Relaxed structures from a DFT study of an O vacancy in a stack of amorphous Al2O3 between TiN(001) electrodes

They can include metastable forms and reference structures, such as a clean host or a free molecule. Learned potentials proposed many of the starting structures, and made any amorphous part.

A periodic cell (Al68N65O101Ti65), relaxed in r2SCAN:
299
Lattice="10.79 0 0 0 10.79 0 0.0712 -0.8978 25.9764" pbc="T T T"
N 6.674 0.224 0.049
N 8.293 2.717 0.032
Ti 10.277 3.112 0.022
Ti 1.206 5.7 0.027
N 0.833 7.706 0.021
N 9.119 9.35 0.039
Ti 8.695 0.619 0.069
Ti 2.067 1.441 0.087
Ti 5.501 6.501 0.066
N 7.479 6.909 0.085
Ti 9.508 7.322 0.053
Ti 2.898 8.161 0.098
Ti 7.118 8.982 0.138
Ti 0.349 9.703 0.121
Ti 4.637 10.63 0.096
Ti 1.658 3.56 2.049
N 3.74 3.975 2.046
Ti 3.331 6.045 2.016
Ti 10.793 1.079 2.114
N 2.076 1.485 2.105
Ti 4.148 1.905 2.063
N 6.229 2.316 2.085
Ti 8.306 2.728 2.138
N 10.375 3.144 2.086
Ti 5.819 4.391 2.102
N 7.886 4.799 2.109
Ti 9.954 5.205 2.09
N 1.25 5.63 2.071
N 5.406 6.465 2.115
N 9.551 7.285 2.143
Ti 0.848 7.695 2.127
N 2.91 8.122 2.123
Ti 4.985 8.545 2.099
N 7.061 8.956 2.136
Ti 2.494 10.196 2.09
N 4.572 10.621 2.118
Ti 6.651 0.251 2.151
N 8.726 0.651 2.15
Ti 7.471 6.869 2.156
Ti 9.143 9.354 2.176
N 0.425 9.777 2.154
N 10.793 1.069 4.226
Ti 2.078 1.484 4.192
N 4.157 1.903 4.203
Ti 6.235 2.317 4.231
N 8.307 2.727 4.226
Ti 10.378 3.147 4.202
N 1.664 3.56 4.195
Ti 3.738 3.975 4.194
N 5.813 4.388 4.203
Ti 7.886 4.799 4.239
N 9.965 5.215 4.206
Ti 1.26 5.637 4.21
N 3.323 6.046 4.198
Ti 5.384 6.459 4.211
Ti 2.912 8.118 4.209
N 4.987 8.538 4.205
Ti 0.425 9.776 4.242
N 2.496 10.198 4.209
Ti 4.561 10.621 4.213
N 6.648 0.24 4.252
Ti 8.73 0.656 4.258
N 7.478 6.877 4.255
Ti 9.557 7.283 4.264
N 0.833 7.702 4.253
Ti 7.063 8.954 4.266
N 9.134 9.366 4.283
N 4.564 -0.176 6.307
Ti 10.797 1.071 6.347
N 2.079 1.483 6.297
Ti 4.149 1.914 6.331
N 6.233 2.311 6.312
Ti 8.31 2.72 6.333
N 10.384 3.149 6.346
Ti 1.671 3.57 6.332
N 3.735 3.972 6.288
Ti 5.789 4.383 6.303
N 7.893 4.806 6.328
Ti 9.992 5.228 6.319
N 1.253 5.633 6.323
N 5.395 6.462 6.313
N 2.907 8.117 6.332
Ti 4.98 8.535 6.319
N 7.059 8.953 6.346
N 0.418 9.778 6.349
Ti 2.486 10.197 6.332
Ti 6.656 0.222 6.357
N 8.724 0.654 6.375
Ti 3.32 6.028 6.37
Ti 7.478 6.9 6.368
N 9.552 7.29 6.372
Ti 0.83 7.694 6.378
Ti 9.135 9.372 6.391
Ti 4.488 -0.238 8.334
Ti 2.01 1.42 8.33
Ti 6.299 2.39 8.333
Ti 3.811 3.964 8.326
Ti 7.902 4.749 8.346
Ti 5.392 6.458 8.34
Ti 8.803 0.716 8.43
Ti 10.301 3.182 8.43
N 5.826 4.384 8.434
N 9.96 5.24 8.415
Ti 1.214 5.653 8.359
Ti 9.563 7.237 8.397
Ti 2.954 8.18 8.403
N 4.98 8.535 8.442
Ti 6.977 8.936 8.373
Ti 0.475 9.787 8.383
N 6.646 0.238 8.533
N 10.799 1.07 8.512
N 4.155 1.897 8.504
N 8.314 2.733 8.505
N 1.655 3.572 8.495
N 2.482 10.202 8.481
N 3.355 6.033 8.584
N 9.142 9.365 8.607
N 7.472 6.876 8.654
N 0.822 7.687 8.655
Al 6.552 0.233 10.412
Al 4.148 1.896 10.433
Al 1.641 3.488 10.423
O 3.517 3.898 10.447
O 4.656 -0.07 10.478
O 2.21 1.602 10.461
O 6.07 2.212 10.476
O 10.613 3.562 10.505
Al 3.522 5.883 10.501
Al 7.212 6.692 10.513
O 7.186 9.049 10.514
O 7.868 4.947 10.632
O 5.396 6.404 10.627
O 2.832 8.1 10.555
Al 9.156 9.35 10.581
O 0.328 9.589 10.602
O 1.556 5.818 10.743
Al 0.929 7.767 10.68
O 9.652 7.504 10.857
Al 1.235 0.231 11.171
Al 6.834 3.586 11.336
Al 3.777 9.373 11.369
Al 9.369 4.295 11.464
O 8.361 2.839 11.933
Al 8.871 1.067 12.004
O 10.724 1.11 12.003
O 6.684 0.097 12.212
O 4.342 1.901 12.246
O 1.653 3.444 12.235
O 2.483 10.293 12.223
O 3.56 6.019 12.322
O 7.276 7.12 12.311
Al 6.875 9.02 12.334
O 5.069 8.623 12.416
Al 5.328 6.456 12.523
O 8.742 9.165 12.547
O 5.967 4.583 12.566
Al 1.81 5.88 12.556
Al 9.22 7.274 12.726
O 0.929 7.507 12.671
O 9.76 5.44 12.824
Al 3.09 2.779 12.996
Al 0.572 2.272 13.11
Al 5.543 0.972 13.217
O 8.899 0.633 13.825
O 2.033 1.602 13.83
O 1.482 5.039 14.042
Al 2.677 -0.163 14.086
O 4.503 -0.09 14.105
O 6.394 2.178 14.081
Al 5.697 3.716 14.069
O 10.122 2.962 14.152
O 3.902 3.662 14.274
O 5.202 6.999 14.279
Al 1.311 8.283 14.26
O 2.984 8.761 14.33
Al 4.783 8.823 14.368
Al 8.62 9.692 14.354
Al 10.598 4.678 14.476
O 6.787 9.404 14.487
O 9.313 7.97 14.575
O 0.801 9.976 14.66
Al 9.103 1.706 15.223
O 6.258 4.752 15.39
Al 2.617 4.092 15.471
O 9.409 5.459 15.54
Al 4.936 5.964 15.625
O 0.883 7.172 15.554
O 3.213 5.675 15.94
O 2.688 0.477 15.954
O 0.921 3.957 16.045
O 8.375 -0.142 16.133
Al 0.972 0.096 16.142
Al 9.955 7.14 16.112
Al 7.935 4.722 16.174
Al 6.449 10.084 16.232
O 10.564 1.427 16.345
O 8.119 2.886 16.265
O 4.915 9.073 16.274
O 5.804 1.014 16.623
Al 4.017 1.33 16.749
O 3.467 3.055 16.858
Al 1.824 6.258 16.938
O 5.183 6.545 17.238
O 9.869 8.607 17.238
Al 0.342 2.873 17.265
Al 6.822 2.256 17.4
Al 4.206 8.026 17.529
O 7.754 5.717 17.553
O 2.451 7.826 17.637
O 1.068 -0.591 17.79
O 0.188 6.548 17.759
O 7.052 9.428 17.846
Al 8.776 9.884 17.764
O 6.014 3.652 18.12
Al 0.738 8.403 18.107
Al 6.198 5.452 18.211
O 1.938 4.965 18.275
O 3.829 0.742 18.389
O 1.523 2.203 18.397
O 10.065 3.773 18.371
Al 2.849 3.486 18.581
Al 2.083 0.55 18.672
O 7.901 1.492 18.693
Al 0.218 5.276 19.079
O 4.76 8.102 19.201
Al 8.915 2.84 19.347
Al 6.308 8.892 19.362
O 9.272 9.964 19.512
O 5.467 5.508 19.814
O 0.478 8.327 19.87
O 9.642 6.171 20.023
O 5.732 1.911 20.081
O 3.739 3.318 20.096
O 7.757 3.884 20.134
O 5.758 -0.473 20.175
Al 4.322 0.742 20.205
Al 6.989 0.784 20.192
Al 5.703 3.684 20.153
O 7.543 7.989 20.179
Al 9.435 8.012 20.239
O 2.477 0.236 20.277
O 10.013 1.949 20.416
Al 4.504 6.843 20.514
O 0.914 4.475 20.598
O 2.777 6.73 20.69
Al 9.658 0.248 20.927
Al 8.654 5.117 21.048
Al 1.713 8.044 21.14
Al 0.203 3.062 21.481
O 7.985 0.37 21.572
Al 1.656 5.424 21.931
O 5.358 7.561 21.877
O 0.171 0.042 22.025
Al 2.023 0.381 21.975
O 3.99 1.111 21.982
O 1.728 2.321 22.044
Al 3.777 3.098 22.03
O 5.568 3.705 21.982
Al 7.276 7.691 21.973
O 9.165 8.197 21.999
O 9.667 4.095 22.067
O 7.49 5.911 22.064
O 2.38 9.321 22.098
O 0.822 6.951 22.226
O 3.228 4.833 22.448
Al 6.606 4.675 23.065
Al 10.348 7.672 23.225
Al 7.409 -0.198 23.278
O 6.835 8.83 23.331
O 0.957 4.42 23.571
Al 5.066 8.163 23.598
Al 4.424 0.886 23.786
O 6.213 0.973 23.828
O 3.566 2.649 23.846
Al 9.795 4.496 23.846
Al 10.728 0.133 23.885
O 1.988 0.358 23.86
O 10.682 2.021 23.934
Al 1.625 2.656 23.914
Al 3.729 5.633 23.921
O 5.483 5.707 23.944
O 3.309 7.4 23.86
Al 2.46 9.202 23.903
O 4.295 9.783 23.904
O 8.97 -0.22 24.018
O 7.974 4.049 23.987
O 9.656 6.296 24.01
O 0.509 8.984 24.003
N 3.383 5.171 25.716
N 4.234 0.977 25.835
N 10.02 4.297 25.833
N 5.136 7.712 25.812
N 10.86 0.148 25.936
N 1.731 2.656 25.863
N 5.886 3.491 25.93
N 2.54 9.277 25.899
Ti 6.374 1.409 25.961
Ti 3.899 3.061 25.957
Ti 7.889 3.878 25.964

A periodic cell (Al68N65O101Ti65), relaxed in r2SCAN:
299
Lattice="10.79 0 0 0 10.79 0 0.0712 -0.8978 25.9764" pbc="T T T"
N 6.674 0.224 0.049
N 8.293 2.717 0.032
Ti 10.277 3.112 0.022
Ti 1.206 5.7 0.027
N 0.833 7.705 0.021
N 9.119 9.35 0.038
Ti 8.695 0.62 0.069
Ti 2.068 1.44 0.087
Ti 5.501 6.501 0.066
N 7.479 6.91 0.084
Ti 9.508 7.321 0.053
Ti 2.898 8.161 0.096
Ti 7.118 8.982 0.137
Ti 0.349 9.703 0.12
Ti 4.637 10.63 0.096
Ti 1.658 3.56 2.05
N 3.74 3.975 2.047
Ti 3.33 6.046 2.016
Ti 10.793 1.08 2.115
N 2.076 1.486 2.106
Ti 4.149 1.905 2.067
N 6.229 2.316 2.086
Ti 8.306 2.728 2.138
N 10.375 3.144 2.086
Ti 5.818 4.39 2.103
N 7.886 4.799 2.109
Ti 9.954 5.205 2.09
N 1.25 5.63 2.071
N 5.406 6.464 2.115
N 9.551 7.286 2.142
Ti 0.848 7.694 2.126
N 2.91 8.122 2.123
Ti 4.986 8.545 2.099
N 7.061 8.956 2.135
Ti 2.494 10.196 2.087
N 4.572 10.621 2.116
Ti 6.651 0.252 2.151
N 8.726 0.651 2.15
Ti 7.471 6.869 2.155
Ti 9.142 9.355 2.174
N 0.425 9.777 2.153
N 10.792 1.07 4.226
Ti 2.077 1.484 4.194
N 4.157 1.906 4.205
Ti 6.235 2.319 4.235
N 8.307 2.728 4.229
Ti 10.379 3.148 4.202
N 1.665 3.561 4.198
Ti 3.738 3.976 4.194
N 5.812 4.389 4.207
Ti 7.885 4.8 4.238
N 9.965 5.215 4.206
Ti 1.262 5.637 4.211
N 3.323 6.046 4.201
Ti 5.384 6.457 4.21
Ti 2.912 8.119 4.21
N 4.988 8.538 4.203
Ti 0.424 9.777 4.241
N 2.496 10.199 4.206
Ti 4.561 10.623 4.209
N 6.648 0.241 4.253
Ti 8.729 0.657 4.257
N 7.477 6.878 4.252
Ti 9.556 7.283 4.263
N 0.832 7.702 4.251
Ti 7.064 8.954 4.265
N 9.134 9.367 4.282
N 4.564 -0.173 6.305
Ti 10.791 1.073 6.346
N 2.077 1.485 6.297
Ti 4.148 1.917 6.332
N 6.231 2.314 6.31
Ti 8.31 2.721 6.337
N 10.384 3.148 6.349
Ti 1.673 3.574 6.338
N 3.735 3.973 6.312
Ti 5.787 4.384 6.308
N 7.893 4.807 6.331
Ti 9.995 5.224 6.318
N 1.254 5.634 6.325
N 5.395 6.463 6.314
N 2.908 8.12 6.317
Ti 4.984 8.538 6.314
N 7.059 8.954 6.346
N 0.417 9.779 6.348
Ti 2.485 10.199 6.329
Ti 6.656 0.223 6.361
N 8.723 0.656 6.377
Ti 3.319 6.027 6.375
Ti 7.477 6.898 6.363
N 9.552 7.29 6.365
Ti 0.83 7.692 6.374
Ti 9.133 9.376 6.391
Ti 4.487 -0.233 8.332
Ti 2.006 1.406 8.329
Ti 6.293 2.403 8.324
Ti 5.405 6.445 8.341
Ti 8.801 0.708 8.438
Ti 10.298 3.186 8.435
Ti 3.808 3.977 8.376
N 5.826 4.389 8.448
Ti 7.901 4.761 8.354
N 9.962 5.242 8.413
Ti 1.218 5.655 8.364
Ti 9.563 7.236 8.381
Ti 2.946 8.198 8.363
N 4.981 8.538 8.431
Ti 6.976 8.937 8.372
Ti 0.47 9.784 8.382
N 10.793 1.068 8.508
N 4.155 1.89 8.489
N 8.313 2.735 8.51
N 1.652 3.571 8.495
N 2.48 10.199 8.48
N 6.645 0.235 8.552
N 3.356 6.051 8.603
N 7.476 6.873 8.617
N 9.141 9.36 8.615
N 0.823 7.69 8.66
Al 6.518 0.372 10.412
Al 4.113 1.928 10.431
Al 1.655 3.449 10.416
O 4.654 -0.054 10.469
O 2.173 1.56 10.459
O 6.069 2.235 10.476
O 10.621 3.577 10.504
O 3.516 3.742 10.454
Al 3.486 6.254 10.505
Al 7.225 6.827 10.513
O 7.235 8.835 10.529
O 7.867 5.002 10.631
O 5.404 6.485 10.634
O 2.891 8.082 10.559
Al 9.15 9.316 10.591
O 0.322 9.57 10.615
O 1.553 5.881 10.742
Al 0.867 7.739 10.703
O 9.665 7.481 10.883
Al 1.219 0.209 11.191
Al 6.838 3.63 11.308
Al 3.8 9.401 11.378
Al 9.369 4.322 11.45
O 8.357 2.86 11.912
Al 8.868 1.084 12.002
O 10.714 1.11 12.008
O 6.674 0.076 12.181
O 4.345 1.864 12.25
O 1.647 3.461 12.231
O 2.48 10.273 12.227
O 3.567 6.036 12.308
Al 6.875 9.007 12.344
O 7.275 7.093 12.379
O 5.07 8.651 12.43
Al 5.359 6.415 12.531
O 5.961 4.576 12.562
Al 1.819 5.856 12.553
O 8.742 9.161 12.554
O 0.951 7.5 12.678
O 9.767 5.437 12.836
Al 9.186 7.255 12.762
Al 3.101 2.787 12.963
Al 0.574 2.279 13.103
Al 5.548 0.954 13.222
O 8.883 0.638 13.819
O 2.041 1.604 13.805
O 1.49 5.031 14.048
Al 2.679 -0.161 14.09
O 4.504 -0.091 14.122
O 6.404 2.164 14.074
Al 5.701 3.699 14.063
O 10.123 2.959 14.15
O 3.905 3.661 14.257
O 5.195 6.991 14.278
Al 1.316 8.277 14.261
O 2.983 8.766 14.346
Al 4.781 8.817 14.368
Al 8.622 9.694 14.358
Al 10.602 4.675 14.478
O 6.787 9.411 14.483
O 9.302 7.964 14.587
O 0.791 9.97 14.658
Al 9.105 1.71 15.216
O 6.26 4.742 15.381
Al 2.616 4.084 15.458
O 9.41 5.453 15.542
Al 4.935 5.954 15.622
O 0.88 7.165 15.554
O 2.677 0.482 15.948
O 3.213 5.664 15.939
O 0.922 3.951 16.044
O 8.379 -0.154 16.129
Al 0.965 0.089 16.14
Al 9.954 7.133 16.118
Al 7.934 4.717 16.171
Al 6.45 10.08 16.23
O 10.56 1.423 16.343
O 8.119 2.882 16.263
O 4.92 9.066 16.276
O 5.806 1.009 16.621
Al 4.016 1.323 16.741
O 3.47 3.049 16.849
Al 1.824 6.249 16.935
O 5.183 6.537 17.235
O 9.869 8.599 17.245
Al 0.341 2.868 17.263
Al 6.822 2.252 17.398
O 7.754 5.714 17.55
Al 4.207 8.018 17.527
O 2.453 7.818 17.635
O 1.069 -0.598 17.788
O 0.189 6.541 17.76
O 7.053 9.427 17.847
Al 8.778 9.879 17.764
O 6.015 3.648 18.118
Al 0.741 8.396 18.106
Al 6.198 5.448 18.21
O 1.94 4.958 18.275
O 3.829 0.736 18.383
O 1.525 2.197 18.392
O 10.066 3.768 18.371
Al 2.852 3.479 18.573
Al 2.084 0.544 18.668
O 7.903 1.489 18.691
Al 0.22 5.27 19.079
O 4.762 8.095 19.199
Al 8.916 2.836 19.347
Al 6.308 8.888 19.361
O 9.272 9.962 19.512
O 5.467 5.504 19.814
O 0.479 8.324 19.869
O 9.643 6.168 20.022
O 5.734 1.907 20.078
O 3.74 3.313 20.092
O 7.758 3.881 20.133
O 5.758 -0.477 20.174
Al 4.322 0.74 20.202
Al 6.99 0.779 20.189
Al 5.703 3.68 20.151
O 7.543 7.986 20.178
Al 9.436 8.009 20.238
O 2.478 0.236 20.275
O 10.014 1.946 20.417
Al 4.505 6.838 20.513
O 0.914 4.473 20.599
O 2.777 6.727 20.69
Al 9.658 0.245 20.927
Al 8.654 5.114 21.047
Al 1.714 8.042 21.14
Al 0.203 3.06 21.483
O 7.985 0.367 21.571
Al 1.658 5.424 21.93
O 5.359 7.558 21.876
O 0.172 0.041 22.025
Al 2.025 0.38 21.973
O 3.99 1.109 21.981
O 1.73 2.32 22.044
Al 3.776 3.095 22.028
O 5.568 3.701 21.98
Al 7.276 7.689 21.972
O 9.166 8.194 21.998
O 9.667 4.093 22.067
O 7.489 5.908 22.063
O 2.381 9.32 22.096
O 0.823 6.949 22.226
O 3.228 4.831 22.447
Al 6.606 4.672 23.064
Al 10.348 7.671 23.224
Al 7.409 -0.2 23.278
O 6.835 8.829 23.33
O 0.957 4.419 23.572
Al 5.066 8.162 23.598
Al 4.425 0.885 23.785
O 6.213 0.972 23.828
O 3.567 2.647 23.846
Al 9.794 4.494 23.846
Al 10.729 0.133 23.884
O 1.989 0.357 23.859
O 10.683 2.021 23.933
Al 1.626 2.656 23.914
Al 3.729 5.632 23.921
O 5.483 5.704 23.944
O 3.309 7.399 23.859
Al 2.46 9.202 23.902
O 4.295 9.782 23.904
O 8.97 -0.221 24.018
O 7.974 4.048 23.988
O 9.656 6.294 24.009
O 0.509 8.983 24.002
N 3.383 5.17 25.716
N 4.235 0.977 25.837
N 10.02 4.296 25.833
N 5.136 7.711 25.81
N 10.86 0.148 25.936
N 1.731 2.656 25.864
N 5.886 3.491 25.931
N 2.541 9.277 25.898
Ti 6.375 1.409 25.961
Ti 3.899 3.06 25.959
Ti 7.889 3.876 25.965

A periodic cell (Al68N65O102Ti65), relaxed in r2SCAN:
300
Lattice="10.79 0 0 0 10.79 0 0.0712 -0.8978 25.9764" pbc="T T T"
N 6.675 0.223 0.046
N 8.294 2.716 0.028
Ti 10.278 3.111 0.019
Ti 1.206 5.698 0.026
Ti 9.509 7.32 0.049
N 0.834 7.704 0.018
N 9.12 9.349 0.035
Ti 8.696 0.619 0.065
Ti 2.068 1.44 0.084
Ti 5.501 6.498 0.063
N 7.48 6.908 0.08
Ti 2.898 8.16 0.093
Ti 7.119 8.98 0.132
Ti 0.35 9.702 0.117
Ti 4.637 10.63 0.093
Ti 1.658 3.56 2.047
N 3.74 3.975 2.045
Ti 3.33 6.045 2.013
Ti 6.651 0.251 2.148
N 8.726 0.65 2.144
Ti 10.794 1.079 2.111
N 2.077 1.484 2.103
Ti 4.148 1.904 2.064
N 6.229 2.315 2.084
Ti 8.307 2.728 2.134
N 10.376 3.143 2.083
Ti 5.818 4.389 2.1
N 7.886 4.798 2.106
Ti 9.955 5.203 2.086
N 1.251 5.629 2.07
N 5.406 6.463 2.112
N 9.551 7.284 2.138
Ti 0.849 7.692 2.122
N 2.91 8.12 2.12
Ti 4.986 8.544 2.095
N 7.061 8.955 2.13
N 0.425 9.775 2.149
Ti 2.495 10.193 2.084
N 4.572 10.62 2.113
Ti 7.471 6.867 2.151
Ti 9.142 9.354 2.171
N 6.649 0.24 4.247
N 10.793 1.069 4.219
Ti 2.078 1.483 4.19
N 4.157 1.904 4.202
Ti 6.234 2.319 4.23
N 8.308 2.727 4.222
Ti 10.38 3.148 4.198
N 1.666 3.559 4.197
Ti 3.738 3.975 4.192
N 5.812 4.387 4.206
Ti 7.884 4.798 4.234
N 9.966 5.213 4.203
Ti 1.263 5.635 4.208
N 3.323 6.043 4.2
Ti 5.383 6.454 4.208
N 7.477 6.875 4.247
N 0.832 7.7 4.248
Ti 2.912 8.116 4.207
N 4.987 8.537 4.198
Ti 0.426 9.775 4.235
N 2.496 10.198 4.202
Ti 4.56 10.621 4.204
Ti 8.73 0.656 4.255
Ti 9.557 7.28 4.259
Ti 7.062 8.95 4.259
N 9.134 9.366 4.275
N 4.564 -0.175 6.303
Ti 6.647 0.219 6.348
Ti 10.795 1.073 6.333
N 2.079 1.484 6.293
Ti 4.148 1.915 6.33
N 6.231 2.312 6.306
Ti 8.309 2.722 6.328
N 10.386 3.149 6.342
Ti 1.675 3.573 6.338
N 3.735 3.971 6.316
Ti 5.785 4.382 6.308
N 7.891 4.805 6.327
Ti 9.995 5.225 6.316
N 1.254 5.632 6.326
N 5.393 6.46 6.312
N 2.906 8.117 6.314
Ti 4.982 8.533 6.309
N 7.058 8.95 6.338
N 0.418 9.777 6.34
Ti 2.489 10.198 6.324
N 8.723 0.654 6.364
Ti 3.318 6.024 6.378
Ti 7.476 6.893 6.358
N 9.551 7.288 6.361
Ti 0.831 7.69 6.371
Ti 9.134 9.366 6.374
Ti 4.491 -0.238 8.331
Ti 2.008 1.399 8.324
Ti 6.298 2.387 8.322
Ti 7.898 4.758 8.35
Ti 5.401 6.445 8.34
Ti 8.81 0.718 8.404
Ti 10.3 3.186 8.425
Ti 3.811 3.971 8.386
N 9.961 5.239 8.415
Ti 1.219 5.656 8.369
Ti 9.561 7.231 8.374
Ti 2.943 8.2 8.359
N 4.98 8.535 8.425
Ti 6.975 8.939 8.36
Ti 0.462 9.784 8.371
N 6.642 0.232 8.54
N 10.794 1.068 8.491
N 4.157 1.884 8.489
N 8.315 2.733 8.501
N 1.653 3.568 8.497
N 5.826 4.382 8.451
N 2.477 10.197 8.473
N 3.354 6.049 8.611
N 7.472 6.87 8.61
N 9.14 9.349 8.592
N 0.819 7.695 8.661
Al 6.58 0.36 10.423
Al 4.129 1.898 10.431
Al 1.655 3.422 10.414
O 4.663 -0.055 10.463
O 2.16 1.544 10.458
O 6.105 2.218 10.481
O 10.617 3.569 10.504
O 3.519 3.707 10.463
Al 3.477 6.287 10.507
Al 7.218 6.836 10.509
O 7.225 8.815 10.523
O 8.522 0.348 10.601
O 7.866 5.01 10.626
O 5.398 6.494 10.634
O 2.884 8.103 10.559
Al 9.128 9.322 10.577
O 0.287 9.594 10.621
O 1.543 5.904 10.742
Al 0.85 7.752 10.702
O 9.658 7.487 10.878
Al 1.208 0.212 11.211
Al 6.832 3.644 11.303
Al 9.376 4.347 11.441
Al 3.802 9.414 11.383
O 8.357 2.9 11.937
O 10.72 1.124 12.056
Al 8.908 1.196 12.132
O 6.639 0.053 12.203
O 4.352 1.856 12.248
O 1.649 3.466 12.227
O 2.477 10.279 12.238
O 3.558 6.044 12.305
Al 6.866 9.005 12.338
O 7.273 7.097 12.382
O 5.061 8.641 12.438
Al 5.35 6.426 12.533
O 8.738 9.172 12.548
O 5.957 4.583 12.558
Al 1.806 5.866 12.552
O 0.939 7.514 12.68
O 9.769 5.447 12.835
Al 9.185 7.267 12.76
Al 3.123 2.811 12.94
Al 0.605 2.298 13.139
Al 5.542 0.949 13.231
O 2.075 1.626 13.817
O 8.871 0.644 13.855
O 1.481 5.029 14.043
Al 2.682 -0.151 14.102
O 4.504 -0.093 14.14
O 6.405 2.166 14.072
Al 5.71 3.704 14.062
O 10.123 2.951 14.166
O 3.913 3.68 14.248
O 5.189 6.991 14.285
Al 1.308 8.287 14.265
O 2.975 8.771 14.356
Al 4.773 8.815 14.381
Al 8.613 9.686 14.355
Al 10.593 4.676 14.481
O 6.793 9.411 14.515
O 9.303 7.97 14.586
O 0.786 9.984 14.663
Al 9.095 1.679 15.282
O 6.263 4.743 15.384
Al 2.617 4.084 15.45
O 9.404 5.457 15.543
Al 4.931 5.948 15.625
O 0.875 7.168 15.553
O 3.208 5.664 15.937
O 2.674 0.482 15.958
O 0.923 3.959 16.046
O 8.393 -0.114 16.149
Al 9.951 7.136 16.121
Al 0.965 0.086 16.153
Al 7.933 4.718 16.18
Al 6.44 10.083 16.241
O 8.114 2.884 16.286
O 4.912 9.067 16.287
O 10.573 1.428 16.367
O 5.804 1.013 16.627
Al 4.014 1.326 16.744
O 3.469 3.051 16.845
Al 1.819 6.246 16.933
O 5.176 6.532 17.238
O 9.869 8.607 17.242
Al 0.354 2.879 17.274
Al 6.814 2.254 17.415
Al 4.202 8.014 17.532
O 7.751 5.716 17.557
O 2.448 7.814 17.636
O 1.071 -0.599 17.799
O 0.184 6.542 17.759
O 7.059 9.429 17.844
Al 8.782 9.888 17.771
O 6.006 3.652 18.125
Al 0.74 8.395 18.109
Al 6.196 5.452 18.216
O 1.936 4.958 18.276
O 3.832 0.742 18.386
O 1.533 2.202 18.401
O 10.068 3.772 18.375
Al 2.858 3.484 18.575
Al 2.088 0.548 18.672
O 7.902 1.489 18.699
Al 0.22 5.274 19.083
O 4.764 8.097 19.2
Al 8.918 2.837 19.348
Al 6.31 8.89 19.358
O 9.275 9.962 19.516
O 5.47 5.508 19.821
O 0.478 8.321 19.871
O 9.642 6.169 20.024
O 5.733 1.909 20.078
O 3.742 3.319 20.094
O 7.758 3.881 20.132
O 5.76 -0.476 20.173
Al 4.325 0.738 20.203
Al 6.99 0.782 20.195
Al 5.701 3.682 20.154
O 7.544 7.988 20.178
Al 9.436 8.01 20.24
O 2.483 0.232 20.276
O 10.016 1.946 20.417
Al 4.506 6.842 20.516
O 0.914 4.474 20.601
O 2.779 6.729 20.688
Al 9.659 0.246 20.929
Al 8.654 5.114 21.047
Al 1.716 8.04 21.14
Al 0.204 3.059 21.483
O 7.987 0.368 21.574
Al 1.654 5.42 21.936
O 5.36 7.56 21.879
O 0.175 0.04 22.024
Al 2.027 0.379 21.973
O 3.993 1.108 21.981
O 1.733 2.319 22.041
Al 3.776 3.096 22.027
O 5.568 3.701 21.982
Al 7.276 7.689 21.972
O 9.165 8.196 21.999
O 9.666 4.091 22.065
O 7.49 5.908 22.063
O 2.382 9.319 22.096
O 0.824 6.949 22.227
O 3.228 4.832 22.447
Al 6.607 4.672 23.063
Al 10.349 7.671 23.224
Al 7.41 -0.2 23.278
O 6.837 8.828 23.333
O 0.957 4.417 23.567
Al 5.068 8.161 23.601
Al 4.426 0.885 23.784
O 6.214 0.972 23.828
O 3.568 2.647 23.845
Al 9.794 4.493 23.843
Al 10.73 0.132 23.882
O 1.991 0.357 23.858
O 10.684 2.02 23.929
Al 1.627 2.652 23.912
Al 3.731 5.632 23.918
O 5.484 5.705 23.942
O 3.309 7.399 23.858
Al 2.461 9.2 23.901
O 4.296 9.782 23.903
O 8.972 -0.222 24.016
O 7.974 4.046 23.985
O 9.656 6.293 24.006
O 0.51 8.983 24
N 3.384 5.169 25.713
N 4.235 0.976 25.834
N 10.02 4.296 25.83
N 5.136 7.711 25.806
N 0.07 0.147 25.933
N 1.732 2.655 25.861
N 5.886 3.49 25.928
N 2.541 9.276 25.895
Ti 6.375 1.409 25.958
Ti 3.899 3.06 25.956
Ti 7.889 3.876 25.963
